Relaxed structures: Si0.4375Ge0.5625/Si0.9375Ge0.0625 on Si(001)

Each layer is strained to the substrate's lattice, and an alloy is one quasirandom cell.

A superlattice of the two layers (Ge29Si67), relaxed in r2SCAN:
96
Lattice="7.682 0 0 0 7.682 0 0 0 33.2516" pbc="T T T"
Ge 3.841 3.848 0.693
Ge 7.681 3.842 0.677
Ge 3.866 7.674 0.705
Si 7.659 7.679 0.697
Ge 1.911 3.861 2.148
Ge 5.771 3.859 2.146
Ge 1.889 7.663 2.113
Si 5.791 7.662 2.102
Ge 5.77 1.876 3.546
Si 1.887 5.773 3.542
Si 5.796 5.8 3.512
Ge 1.914 1.91 3.578
Si 3.851 1.906 4.948
Ge 3.849 5.773 4.888
Si 7.675 5.795 4.913
Si 7.674 1.887 4.97
Ge 3.873 3.826 6.336
Ge 7.652 3.856 6.304
Si 7.68 7.667 6.335
Ge 3.841 0.012 6.366
Si 1.887 7.658 7.726
Si 5.794 7.66 7.727
Ge 1.908 3.861 7.755
Si 5.777 3.863 7.753
Ge 5.801 1.913 9.126
Si 1.91 5.797 9.127
Si 5.772 5.77 9.1
Ge 1.88 1.878 9.157
Ge 3.849 5.776 10.499
Ge 7.674 5.798 10.531
Ge 3.85 1.907 10.559
Si 7.671 1.887 10.587
Ge 0 3.828 11.946
Si 7.651 0.013 11.978
Ge 3.84 3.859 11.97
Ge 3.873 7.664 12.006
Ge 1.91 3.867 13.416
Ge 5.772 3.865 13.415
Ge 1.885 7.661 13.391
Si 5.796 7.658 13.4
Ge 1.917 1.916 14.848
Ge 5.766 1.889 14.825
Si 1.886 5.77 14.822
Si 5.797 5.79 14.803
Si 3.848 1.911 16.233
Si 7.677 1.916 16.242
Ge 3.846 5.773 16.179
Si 7.678 5.769 16.202
Si 3.842 0.014 17.596
Si 3.849 3.828 17.576
Si 7.674 3.849 17.57
Si 7.681 7.676 17.583
Si 1.92 3.844 18.918
Si 5.762 3.845 18.939
Si 1.92 7.68 18.942
Si 5.763 7.68 18.946
Si 1.919 1.93 20.286
Si 5.763 1.923 20.298
Si 1.922 5.753 20.291
Si 5.76 5.76 20.304
Si 0.005 1.927 21.649
Si 3.836 1.926 21.652
Si 0.005 5.757 21.655
Si 3.836 5.757 21.657
Si 0.025 0.005 22.995
Si 3.816 0.002 23.002
Si 0.001 3.837 23.018
Si 3.84 3.841 23.024
Si 1.917 0.005 24.38
Ge 5.765 0.004 24.381
Si 1.917 3.837 24.381
Si 5.765 3.837 24.381
Si 1.92 1.922 25.749
Si 1.897 5.761 25.728
Si 5.762 1.946 25.771
Si 5.785 5.737 25.75
Si 0.005 1.926 27.117
Si 3.836 1.927 27.119
Si 0.005 5.757 27.117
Ge 3.836 5.756 27.12
Si 0 0.002 28.47
Si 3.841 0.026 28.491
Si 0.007 3.84 28.483
Si 3.834 3.816 28.509
Si 1.917 0.005 29.836
Si 5.765 0.005 29.835
Si 5.768 3.836 29.843
Si 1.913 3.835 29.861
Si 1.915 1.909 31.215
Si 5.766 1.916 31.203
Si 1.916 5.772 31.2
Si 5.764 5.765 31.189
Si 3.845 5.766 32.539
Si 3.845 1.915 32.555
Si 7.677 1.89 32.568
Si 7.677 5.789 32.555
